Relaxed structures from a DFT study of these cases:
- AsH3 adsorbed on bare Si0.5Ge0.5(100), with buckled dimers (p(2×2))
- the reaction AsH3 → AsH2* + H* on bare Si0.5Ge0.5(100), with buckled dimers (p(2×2))

They can include metastable forms and reference structures, such as a clean host or a free molecule. Learned potentials proposed many of the starting structures, and made any amorphous part.

A slab (AsGe28H19Si28), relaxed in r2SCAN+rVV10 with the first 32 atoms held:
76
Lattice="11.0667 0 0 0 11.0667 0 0 0 27.5" pbc="T T F"
H 3.598 0.842 6.015
H 9.121 0.841 6.006
H 4.704 1.916 6.021
H 10.257 1.954 6.036
H 0.807 3.582 6.037
H 6.372 3.599 6.017
H 1.93 4.685 6.029
H 7.483 4.721 6.046
H 9.133 6.326 6.044
H 3.584 6.371 6
H 4.724 7.488 6.036
H 10.237 7.505 6.044
H 0.831 9.102 6.049
H 6.342 9.119 6.042
H 1.928 10.234 6.017
H 7.467 10.225 6.018
Ge 2.767 0 6.959
Ge 8.3 0 6.959
Si 0 2.767 6.959
Ge 5.533 2.767 6.959
Ge 2.767 5.533 6.959
Si 8.3 5.533 6.959
Si 0 8.3 6.959
Si 5.533 8.3 6.959
Si 1.383 1.383 8.343
Ge 6.917 1.383 8.343
Si 4.15 4.15 8.343
Ge 9.683 4.15 8.343
Si 1.383 6.917 8.343
Si 6.917 6.917 8.343
Ge 4.15 9.683 8.343
Ge 9.683 9.683 8.343
Si 2.712 2.826 9.675
Si 0.043 5.517 9.697
Ge 5.542 5.521 9.724
Ge 2.771 8.258 9.74
Si 8.243 8.321 9.689
Si 5.542 11.06 9.716
Ge 0.006 0.033 9.763
Ge 8.348 2.721 9.788
Ge 4.094 1.395 10.982
Ge 9.644 6.898 10.968
Si 1.41 9.674 11.045
Si 1.356 4.149 11.139
Si 6.948 4.141 11.058
Si 9.732 1.385 11.239
Ge 4.184 6.908 11.231
Ge 6.888 9.686 11.178
Ge 5.531 2.776 12.399
Si 8.27 5.542 12.36
Ge 11.032 8.311 12.359
Si 2.756 11.055 12.352
Si 0.045 2.77 12.577
Ge 2.718 5.516 12.626
Ge 8.344 11.056 12.648
Si 5.53 8.32 12.651
Si 1.514 1.342 13.816
Ge 9.61 4.198 13.874
Si 7.038 6.916 13.865
Si 9.693 9.515 13.918
Si 4.028 9.739 13.865
Ge 6.968 1.52 14.022
Ge 4.085 4.02 14.03
Ge 1.434 7.115 14.006
Si 4.835 0.708 14.635
Si 10.381 6.313 14.643
Si 6.201 4.877 14.661
Si 0.576 10.492 14.827
Ge 3.125 2.222 15.492
Ge 7.891 3.317 15.521
Ge 8.692 7.864 15.458
Ge 2.384 8.88 15.54
H 9.738 1.419 16.749
As 10.793 0.347 16.897
H 0.691 1.014 17.83
H 10.104 10.461 17.827

A slab (AsGe28H19Si28), relaxed in r2SCAN+rVV10 with the first 32 atoms held:
76
Lattice="11.0667 0 0 0 11.0667 0 0 0 27.5" pbc="T T F"
H 3.598 0.842 6.015
H 9.121 0.841 6.006
H 4.704 1.916 6.021
H 10.257 1.954 6.036
H 0.807 3.582 6.037
H 6.372 3.599 6.017
H 1.93 4.685 6.029
H 7.483 4.721 6.046
H 9.133 6.326 6.044
H 3.584 6.371 6
H 4.724 7.488 6.036
H 10.237 7.505 6.044
H 0.831 9.102 6.049
H 6.342 9.119 6.042
H 1.928 10.234 6.017
H 7.467 10.225 6.018
Ge 2.767 0 6.959
Ge 8.3 0 6.959
Si 0 2.767 6.959
Ge 5.533 2.767 6.959
Ge 2.767 5.533 6.959
Si 8.3 5.533 6.959
Si 0 8.3 6.959
Si 5.533 8.3 6.959
Si 1.383 1.383 8.343
Ge 6.917 1.383 8.343
Si 4.15 4.15 8.343
Ge 9.683 4.15 8.343
Si 1.383 6.917 8.343
Si 6.917 6.917 8.343
Ge 4.15 9.683 8.343
Ge 9.683 9.683 8.343
Si 2.713 2.826 9.676
Si 0.043 5.517 9.697
Ge 5.542 5.521 9.724
Ge 2.771 8.258 9.74
Si 8.244 8.321 9.69
Si 5.542 11.06 9.717
Ge 0.006 0.033 9.763
Ge 8.348 2.721 9.788
Ge 4.093 1.394 10.984
Ge 9.643 6.896 10.97
Si 1.409 9.673 11.046
Si 6.947 4.139 11.057
Si 1.356 4.15 11.14
Si 9.733 1.386 11.238
Ge 4.185 6.909 11.231
Ge 6.888 9.686 11.178
Ge 5.531 2.775 12.401
Si 8.267 5.54 12.359
Ge 11.033 8.309 12.362
Si 2.755 11.052 12.352
Si 0.046 2.769 12.577
Ge 2.719 5.517 12.628
Ge 8.345 11.057 12.648
Si 5.531 8.321 12.652
Si 1.514 1.34 13.816
Ge 9.613 4.203 13.871
Si 7.038 6.915 13.865
Si 9.694 9.514 13.917
Si 4.032 9.743 13.866
Ge 6.972 1.522 14.024
Ge 4.085 4.019 14.033
Ge 1.44 7.118 14.012
Si 4.84 0.711 14.636
Si 10.386 6.317 14.642
Si 6.201 4.878 14.664
Si 0.573 10.492 14.832
Ge 3.125 2.22 15.493
Ge 7.896 3.322 15.52
Ge 8.694 7.863 15.457
Ge 2.389 8.886 15.547
H 9.697 1.448 16.672
As 10.766 0.396 16.873
H 0.656 1.121 17.771
H 10.093 10.548 17.853

A slab (AsGe28H19Si28), relaxed in r2SCAN+rVV10 with the first 32 atoms held:
76
Lattice="11.0667 0 0 0 11.0667 0 0 0 27.5" pbc="T T F"
H 3.598 0.842 6.015
H 9.121 0.841 6.006
H 4.704 1.916 6.021
H 10.257 1.954 6.036
H 0.807 3.582 6.037
H 6.372 3.599 6.017
H 1.93 4.685 6.029
H 7.483 4.721 6.046
H 9.133 6.326 6.044
H 3.584 6.371 6
H 4.724 7.488 6.036
H 10.237 7.505 6.044
H 0.831 9.102 6.049
H 6.342 9.119 6.042
H 1.928 10.234 6.017
H 7.467 10.225 6.018
Ge 2.767 0 6.959
Ge 8.3 0 6.959
Si 0 2.767 6.959
Ge 5.533 2.767 6.959
Ge 2.767 5.533 6.959
Si 8.3 5.533 6.959
Si 0 8.3 6.959
Si 5.533 8.3 6.959
Si 1.383 1.383 8.343
Ge 6.917 1.383 8.343
Si 4.15 4.15 8.343
Ge 9.683 4.15 8.343
Si 1.383 6.917 8.343
Si 6.917 6.917 8.343
Ge 4.15 9.683 8.343
Ge 9.683 9.683 8.343
Si 2.711 2.827 9.675
Si 0.041 5.519 9.698
Ge 5.543 5.519 9.725
Ge 2.772 8.255 9.737
Si 8.244 8.323 9.69
Si 5.542 11.061 9.716
Ge 0.006 0.033 9.764
Ge 8.347 2.72 9.788
Ge 4.095 1.398 10.982
Ge 9.638 6.897 10.971
Si 1.41 9.67 11.041
Si 1.352 4.149 11.14
Si 6.947 4.136 11.06
Si 9.732 1.386 11.239
Ge 4.185 6.907 11.23
Ge 6.892 9.691 11.178
Si 2.759 11.045 12.346
Ge 5.529 2.774 12.409
Si 8.267 5.538 12.364
Ge 11.037 8.31 12.365
Si 0.042 2.769 12.58
Ge 2.719 5.512 12.624
Si 5.536 8.32 12.644
Ge 8.347 11.062 12.655
Si 1.505 1.329 13.813
Ge 9.614 4.208 13.882
Si 7.031 6.915 13.863
Si 9.687 9.515 13.932
Si 4.046 9.744 13.856
Ge 6.98 1.531 14.038
Ge 4.069 4.013 14.037
Ge 1.446 7.113 14.012
Si 4.846 0.714 14.637
Si 6.181 4.884 14.652
Si 10.39 6.323 14.65
Si 0.609 10.444 14.752
Ge 3.11 2.206 15.498
Ge 7.876 3.349 15.532
Ge 8.686 7.862 15.465
Ge 2.412 8.876 15.538
H 10.633 1.984 16.112
H 9.137 0.41 16.342
H 0.224 10.967 16.534
As 10.282 0.959 17.171

A slab (AsGe28H19Si28), relaxed in r2SCAN+rVV10 with the first 32 atoms held:
76
Lattice="11.0667 0 0 0 11.0667 0 0 0 27.5" pbc="T T F"
H 3.598 0.842 6.015
H 9.121 0.841 6.006
H 4.704 1.916 6.021
H 10.257 1.954 6.036
H 0.807 3.582 6.037
H 6.372 3.599 6.017
H 1.93 4.685 6.029
H 7.483 4.721 6.046
H 9.133 6.326 6.044
H 3.584 6.371 6
H 4.724 7.488 6.036
H 10.237 7.505 6.044
H 0.831 9.102 6.049
H 6.342 9.119 6.042
H 1.928 10.234 6.017
H 7.467 10.225 6.018
Ge 2.767 0 6.959
Ge 8.3 0 6.959
Si 0 2.767 6.959
Ge 5.533 2.767 6.959
Ge 2.767 5.533 6.959
Si 8.3 5.533 6.959
Si 0 8.3 6.959
Si 5.533 8.3 6.959
Si 1.383 1.383 8.343
Ge 6.917 1.383 8.343
Si 4.15 4.15 8.343
Ge 9.683 4.15 8.343
Si 1.383 6.917 8.343
Si 6.917 6.917 8.343
Ge 4.15 9.683 8.343
Ge 9.683 9.683 8.343
Si 2.712 2.824 9.672
Si 0.043 5.524 9.702
Ge 5.542 5.519 9.722
Ge 2.77 8.258 9.744
Si 8.242 8.322 9.685
Si 5.542 11.059 9.719
Ge 0.006 0.039 9.758
Ge 8.347 2.718 9.791
Ge 4.104 1.409 10.983
Ge 9.653 6.927 10.973
Si 1.422 9.702 11.042
Si 1.351 4.137 11.136
Si 6.959 4.154 11.057
Si 9.726 1.371 11.243
Ge 4.184 6.899 11.232
Ge 6.888 9.676 11.178
Si 8.291 5.548 12.35
Ge 5.551 2.775 12.4
Ge 0.009 8.338 12.363
Si 2.779 11.061 12.363
Si 0.037 2.756 12.577
Ge 2.727 5.484 12.618
Si 5.548 8.292 12.653
Ge 8.352 11.025 12.658
Si 1.485 1.326 13.842
Ge 9.574 4.177 13.84
Si 7.045 6.876 13.873
Ge 1.383 7.073 13.93
Si 4.035 9.699 13.862
Ge 6.959 1.488 14.021
Ge 4.078 3.987 14.033
Si 9.655 9.476 13.989
Si 6.205 4.829 14.636
Si 0.652 10.343 14.594
Si 4.837 0.661 14.663
Si 10.445 6.162 14.88
Ge 3.119 2.189 15.51
Ge 7.888 3.281 15.508
Ge 8.672 7.806 15.531
Ge 2.357 8.822 15.462
H 1.291 4.128 16.709
As 0.252 5.204 16.928
H 10.38 4.504 17.867
H 0.978 6.108 17.88

A slab (AsGe28H19Si28), relaxed in r2SCAN+rVV10 with the first 32 atoms held:
76
Lattice="11.0667 0 0 0 11.0667 0 0 0 27.5" pbc="T T F"
H 3.598 0.842 6.015
H 9.121 0.841 6.006
H 4.704 1.916 6.021
H 10.257 1.954 6.036
H 0.807 3.582 6.037
H 6.372 3.599 6.017
H 1.93 4.685 6.029
H 7.483 4.721 6.046
H 9.133 6.326 6.044
H 3.584 6.371 6
H 4.724 7.488 6.036
H 10.237 7.505 6.044
H 0.831 9.102 6.049
H 6.342 9.119 6.042
H 1.928 10.234 6.017
H 7.467 10.225 6.018
Ge 2.767 0 6.959
Ge 8.3 0 6.959
Si 0 2.767 6.959
Ge 5.533 2.767 6.959
Ge 2.767 5.533 6.959
Si 8.3 5.533 6.959
Si 0 8.3 6.959
Si 5.533 8.3 6.959
Si 1.383 1.383 8.343
Ge 6.917 1.383 8.343
Si 4.15 4.15 8.343
Ge 9.683 4.15 8.343
Si 1.383 6.917 8.343
Si 6.917 6.917 8.343
Ge 4.15 9.683 8.343
Ge 9.683 9.683 8.343
Si 2.709 2.827 9.668
Si 0.043 5.523 9.703
Ge 5.545 5.524 9.719
Ge 2.77 8.255 9.744
Si 8.243 8.322 9.687
Si 5.541 11.061 9.718
Ge 0.005 0.031 9.762
Ge 8.348 2.718 9.791
Ge 4.106 1.42 10.976
Ge 9.653 6.923 10.977
Si 1.422 9.691 11.049
Si 1.349 4.136 11.137
Si 6.964 4.163 11.052
Si 9.728 1.369 11.243
Ge 4.181 6.895 11.232
Ge 6.888 9.677 11.176
Si 2.778 11.065 12.347
Ge 5.561 2.789 12.381
Si 8.295 5.552 12.363
Ge 0.003 8.323 12.392
Si 0.044 2.747 12.578
Ge 2.737 5.468 12.622
Si 5.538 8.3 12.646
Ge 8.34 11.037 12.658
Si 1.493 1.316 13.844
Si 4.029 9.727 13.826
Ge 9.596 4.155 13.878
Si 7.019 6.872 13.867
Ge 6.927 1.514 13.967
Ge 4.068 3.952 14.041
Ge 1.438 7.045 14.004
Si 9.644 9.497 13.996
Si 6.186 4.816 14.633
Si 0.654 10.341 14.602
Si 10.392 6.243 14.667
Si 4.881 0.606 14.79
Ge 7.866 3.265 15.516
Ge 8.687 7.78 15.482
Ge 2.394 8.848 15.465
Ge 3.095 2.186 15.564
H 5.931 9.075 16.137
H 7.389 10.662 16.476
H 5.224 0.071 16.584
As 6.216 10.076 17.237

A slab (AsGe28H19Si28), relaxed in r2SCAN+rVV10 with the first 32 atoms held:
76
Lattice="11.0667 0 0 0 11.0667 0 0 0 27.5" pbc="T T F"
H 3.598 0.842 6.015
H 9.121 0.841 6.006
H 4.704 1.916 6.021
H 10.257 1.954 6.036
H 0.807 3.582 6.037
H 6.372 3.599 6.017
H 1.93 4.685 6.029
H 7.483 4.721 6.046
H 9.133 6.326 6.044
H 3.584 6.371 6
H 4.724 7.488 6.036
H 10.237 7.505 6.044
H 0.831 9.102 6.049
H 6.342 9.119 6.042
H 1.928 10.234 6.017
H 7.467 10.225 6.018
Ge 2.767 0 6.959
Ge 8.3 0 6.959
Si 0 2.767 6.959
Ge 5.533 2.767 6.959
Ge 2.767 5.533 6.959
Si 8.3 5.533 6.959
Si 0 8.3 6.959
Si 5.533 8.3 6.959
Si 1.383 1.383 8.343
Ge 6.917 1.383 8.343
Si 4.15 4.15 8.343
Ge 9.683 4.15 8.343
Si 1.383 6.917 8.343
Si 6.917 6.917 8.343
Ge 4.15 9.683 8.343
Ge 9.683 9.683 8.343
Si 5.532 0.001 9.725
Si 2.714 2.82 9.671
Si 0.051 5.514 9.696
Ge 5.547 5.526 9.719
Ge 2.763 8.26 9.742
Si 8.237 8.327 9.685
Ge 0.007 0.024 9.767
Ge 8.347 2.725 9.784
Ge 4.097 1.417 11.002
Ge 9.65 6.908 10.952
Si 1.358 4.134 11.135
Si 6.945 4.143 11.055
Si 1.434 9.696 11.069
Si 9.728 1.378 11.227
Ge 4.181 6.906 11.218
Ge 6.885 9.685 11.18
Si 8.294 5.546 12.336
Ge 5.578 2.766 12.407
Ge 11.047 8.303 12.367
Si 2.79 11.048 12.394
Ge 8.303 0.035 12.645
Si 0.058 2.732 12.568
Ge 2.766 5.459 12.608
Si 5.495 8.338 12.644
Ge 9.582 4.115 13.848
Si 6.939 6.841 13.795
Si 1.521 1.354 13.879
Si 9.713 9.622 13.906
Si 4.065 9.784 13.897
Ge 6.859 1.484 14.019
Ge 4.071 3.945 14.046
Ge 1.485 7.061 13.971
Si 6.188 4.779 14.634
Si 10.525 6.113 14.642
Si 0.732 10.376 14.614
Si 4.987 0.485 15.14
Ge 8.776 7.745 15.08
Ge 7.875 3.247 15.51
Ge 2.412 8.832 15.47
Ge 3.155 2.176 15.559
H 5.432 11.037 16.473
As 8.207 8.229 17.401
H 8.15 6.75 17.751
H 9.672 8.31 17.799

A slab (AsGe28H19Si28), relaxed in r2SCAN+rVV10 with the first 32 atoms held:
76
Lattice="11.0667 0 0 0 11.0667 0 0 0 27.5" pbc="T T F"
H 3.598 0.842 6.015
H 9.121 0.841 6.005
H 4.704 1.916 6.021
H 10.257 1.954 6.036
H 0.807 3.582 6.037
H 6.372 3.599 6.017
H 1.93 4.685 6.029
H 7.483 4.721 6.046
H 9.133 6.326 6.044
H 3.584 6.371 6
H 4.724 7.489 6.036
H 10.237 7.505 6.044
H 0.831 9.102 6.049
H 6.342 9.119 6.042
H 1.928 10.234 6.017
H 7.467 10.225 6.018
Ge 2.767 0 6.959
Ge 8.3 0 6.959
Si 0 2.767 6.959
Ge 5.533 2.767 6.959
Ge 2.767 5.533 6.959
Si 8.3 5.533 6.959
Si 0 8.3 6.959
Si 5.533 8.3 6.959
Si 1.383 1.383 8.343
Ge 6.917 1.383 8.343
Si 4.15 4.15 8.343
Ge 9.683 4.15 8.343
Si 1.383 6.917 8.343
Si 6.917 6.917 8.343
Ge 4.15 9.683 8.343
Ge 9.683 9.683 8.343
Si 2.711 2.824 9.67
Si 0.045 5.521 9.703
Ge 5.543 5.526 9.718
Ge 2.769 8.256 9.743
Si 8.243 8.321 9.686
Si 5.54 11.061 9.717
Ge 0.006 0.032 9.762
Ge 8.349 2.72 9.79
Ge 4.106 1.415 10.98
Si 6.959 4.163 11.048
Ge 9.651 6.919 10.974
Si 1.422 9.692 11.049
Si 1.351 4.135 11.139
Si 9.732 1.375 11.242
Ge 4.177 6.893 11.232
Ge 6.888 9.678 11.175
Ge 5.564 2.789 12.376
Si 8.291 5.55 12.36
Ge -0.001 8.319 12.383
Si 2.782 11.055 12.352
Si 0.051 2.747 12.586
Ge 2.739 5.462 12.627
Si 5.534 8.299 12.643
Ge 8.344 11.043 12.649
Si 4.023 9.716 13.829
Si 1.511 1.32 13.854
Ge 6.923 1.517 13.948
Ge 9.59 4.156 13.882
Si 7.022 6.881 13.86
Ge 4.083 3.947 14.039
Ge 1.423 7.039 14
Si 9.654 9.507 13.979
Si 6.196 4.825 14.629
Si 0.665 10.345 14.598
Si 10.373 6.25 14.681
Si 4.918 0.558 14.869
Ge 7.861 3.264 15.509
Ge 8.67 7.813 15.47
Ge 2.381 8.834 15.458
Ge 3.126 2.176 15.567
H 6.846 9.602 16.711
As 5.788 10.665 16.912
H 6.495 0.53 17.851
H 4.85 9.971 17.855

A slab (Ge28H16Si28), relaxed in r2SCAN+rVV10 with the first 32 atoms held:
72
Lattice="11.0667 0 0 0 11.0667 0 0 0 27.5" pbc="T T F"
H 3.598 0.842 6.015
H 9.121 0.841 6.005
H 4.704 1.916 6.021
H 10.257 1.954 6.036
H 0.807 3.582 6.037
H 6.372 3.599 6.017
H 1.93 4.685 6.029
H 7.483 4.721 6.046
H 9.133 6.326 6.044
H 3.584 6.371 6
H 4.724 7.489 6.036
H 10.237 7.505 6.044
H 0.831 9.102 6.049
H 6.342 9.119 6.042
H 1.928 10.234 6.017
H 7.467 10.225 6.018
Ge 2.767 0 6.959
Ge 8.3 0 6.959
Si 0 2.767 6.959
Ge 5.533 2.767 6.959
Ge 2.767 5.533 6.959
Si 8.3 5.533 6.959
Si 0 8.3 6.959
Si 5.533 8.3 6.959
Si 1.383 1.383 8.343
Ge 6.917 1.383 8.343
Si 4.15 4.15 8.343
Ge 9.683 4.15 8.343
Si 1.383 6.917 8.343
Si 6.917 6.917 8.343
Ge 4.15 9.683 8.343
Ge 9.683 9.683 8.343
Si 2.71 2.829 9.671
Si 0.042 5.526 9.702
Ge 5.545 5.517 9.724
Ge 2.772 8.253 9.739
Si 8.241 8.326 9.685
Si 5.538 11.064 9.719
Ge 0.009 0.031 9.764
Ge 8.35 2.715 9.787
Ge 4.098 1.413 10.983
Ge 9.646 6.921 10.972
Si 1.424 9.683 11.046
Si 1.348 4.143 11.137
Si 6.961 4.143 11.055
Si 9.731 1.376 11.24
Ge 4.183 6.898 11.228
Ge 6.887 9.684 11.175
Ge 5.546 2.781 12.406
Si 8.284 5.548 12.353
Ge 11.061 8.324 12.386
Si 2.771 11.058 12.357
Si 0.039 2.763 12.577
Ge 2.725 5.488 12.622
Si 5.539 8.304 12.64
Ge 8.343 11.046 12.653
Si 1.477 1.321 13.837
Si 4.054 9.73 13.85
Ge 9.609 4.193 13.872
Si 7.014 6.874 13.853
Ge 6.979 1.516 14.028
Ge 4.056 3.983 14.045
Ge 1.441 7.073 14.01
Si 9.636 9.5 13.986
Si 4.852 0.695 14.642
Si 6.178 4.832 14.641
Si 0.638 10.35 14.607
Si 10.382 6.293 14.662
Ge 3.109 2.179 15.526
Ge 7.893 3.312 15.539
Ge 8.653 7.81 15.488
Ge 2.39 8.87 15.492
